Relaxed surfaces of SnCa3Te4 (R-3m)

Miller indices refer to the conventional cell with roughly a = 4.5 Å, c = 44.2 Å. A slab's termination, or an adsorbate's site, needn't be the most stable one. Unless it was free, the lattice is the bulk crystal's, which may come from another functional.

A (01-18) slab (12 Ca, 4 Sn and 16 Te atoms), relaxed in r2SCAN:
32
Lattice="4.5141 0 0 0 18.1189 0 0 0 24.6417" pbc="T T F"
Te 2.257 6.773 7.445
Te 2.257 2.317 7.468
Te 2.257 11.263 7.47
Te 2.257 15.958 7.475
Ca 0 9.007 7.642
Ca 0 0.092 7.683
Ca 0 4.554 7.681
Sn 0 13.7 7.652
Sn 2.257 11.245 10.479
Te 0 13.655 10.623
Ca 2.257 15.93 10.626
Ca 2.257 2.316 10.682
Ca 2.257 6.815 10.661
Te 0 9.054 10.726
Te 0 0.068 10.776
Te 0 4.581 10.802
Te 2.257 15.912 13.84
Te 2.257 2.306 13.866
Te 2.257 11.439 13.916
Ca 0 0.058 13.96
Ca 0 4.564 14.016
Te 2.257 6.838 14.019
Ca 0 13.678 13.98
Sn 0 9.248 14.162
Ca 2.257 2.282 16.958
Sn 2.257 6.793 16.989
Ca 2.257 11.486 17
Ca 2.257 15.939 16.961
Te 0 0.057 17.174
Te 0 4.535 17.167
Te 0 9.23 17.172
Te 0 13.72 17.197

A (0 1 -1 11) slab (24 Ca, 8 Sn and 32 Te atoms), relaxed in r2SCAN:
64
Lattice="9.0282 0 0 2.257 20.6176 0 0 0 26.2597" pbc="T T F"
Sn 9.027 0.596 7.631
Te 2.198 2.471 7.795
Te 6.83 2.473 7.8
Ca 4.514 4.585 8.373
Ca 9.029 4.603 8.38
Te 2.274 6.826 8.55
Te 6.754 6.83 8.546
Ca 9.03 8.939 9.152
Ca 4.512 8.953 9.161
Te 2.254 11.174 9.34
Te 6.774 11.185 9.367
Ca 4.506 13.309 9.846
Ca 9.036 13.311 9.848
Te 6.77 15.557 9.893
Te 2.257 15.496 9.982
Sn 4.664 17.806 10.306
Sn 8.88 17.804 10.304
Te 2.256 20.199 10.502
Te 6.772 20.059 10.604
Ca 2.272 1.783 10.862
Ca 6.757 1.785 10.866
Te 4.511 3.995 11.398
Te 9.032 4.004 11.427
Ca 2.252 6.224 11.708
Ca 6.777 6.221 11.707
Te 4.512 8.43 12.217
Te 9.03 8.434 12.21
Ca 2.258 10.629 12.531
Ca 6.77 10.596 12.534
Te 4.539 12.886 12.986
Te 9.002 12.886 12.988
Sn 2.256 15.196 13.006
Sn 6.772 15.167 13.254
Te 4.489 17.477 13.274
Te 9.054 17.477 13.272
Ca 6.77 19.735 13.729
Ca 2.258 19.768 13.726
Te 2.259 1.316 14.043
Te 6.769 1.312 14.049
Ca 4.519 3.522 14.551
Ca 9.023 3.525 14.553
Te 6.768 5.742 14.833
Te 2.26 5.751 14.862
Ca 4.5 7.963 15.398
Ca 9.042 7.961 15.394
Te 2.256 10.304 15.656
Te 6.772 10.165 15.758
Sn 4.365 12.557 15.954
Sn 9.177 12.559 15.956
Te 6.771 14.868 16.278
Te 2.258 14.807 16.367
Ca 4.522 17.054 16.413
Ca 9.021 17.052 16.412
Te 2.254 19.179 16.893
Te 6.774 19.189 16.92
Ca 2.259 0.793 17.098
Ca 6.77 0.807 17.107
Te 4.497 2.92 17.71
Te 9.045 2.916 17.714
Ca 6.771 5.143 17.88
Ca 2.257 5.161 17.886
Te 4.573 7.275 18.465
Te 8.97 7.273 18.46
Sn 6.772 9.15 18.628

A (01-15) slab (18 Ca, 6 Sn and 24 Te atoms), relaxed in r2SCAN:
48
Lattice="9.0282 0 0 2.257 16.1886 0 0 0 25.7561" pbc="T T F"
Sn 2.239 15.665 7.646
Te 4.478 13.815 7.916
Te 9.08 13.79 7.917
Ca 6.77 11.634 8.544
Ca 2.269 11.665 8.6
Te 4.528 9.445 8.819
Te 9.022 9.452 8.814
Ca 2.25 7.325 9.427
Ca 6.781 7.318 9.436
Te 4.511 5.114 9.688
Te 9.027 5.084 9.686
Ca 2.291 2.956 10.253
Ca 6.73 2.957 10.253
Te 9.026 0.703 10.425
Te 4.508 0.72 10.589
Sn 4.615 14.58 10.861
Sn 8.961 14.566 10.926
Te 6.774 12.412 11.52
Te 2.251 12.398 11.596
Ca 4.5 10.191 12.015
Ca 9.045 10.198 11.964
Te 2.244 7.956 12.462
Te 6.789 7.971 12.463
Ca 4.514 5.734 12.878
Ca 9.028 5.734 12.878
Te 2.239 3.497 13.293
Te 6.784 3.512 13.294
Ca 4.528 1.277 13.741
Ca 9.012 1.27 13.793
Te 4.511 15.244 14.236
Te 9.034 15.259 14.16
Sn 2.324 13.091 14.831
Sn 6.67 13.077 14.896
Te 4.52 10.749 15.167
Te 9.03 10.765 15.331
Ca 2.298 8.511 15.503
Ca 6.737 8.512 15.503
Te 4.517 6.354 16.068
Te 9.029 6.385 16.07
Ca 6.778 4.144 16.329
Ca 2.247 4.151 16.321
Te 4.501 2.024 16.937
Te 9.034 2.017 16.942
Ca 4.515 16.023 17.212
Ca 9.016 15.992 17.157
Te 6.807 13.842 17.841
Te 2.205 13.867 17.84
Sn 9.046 11.992 18.11
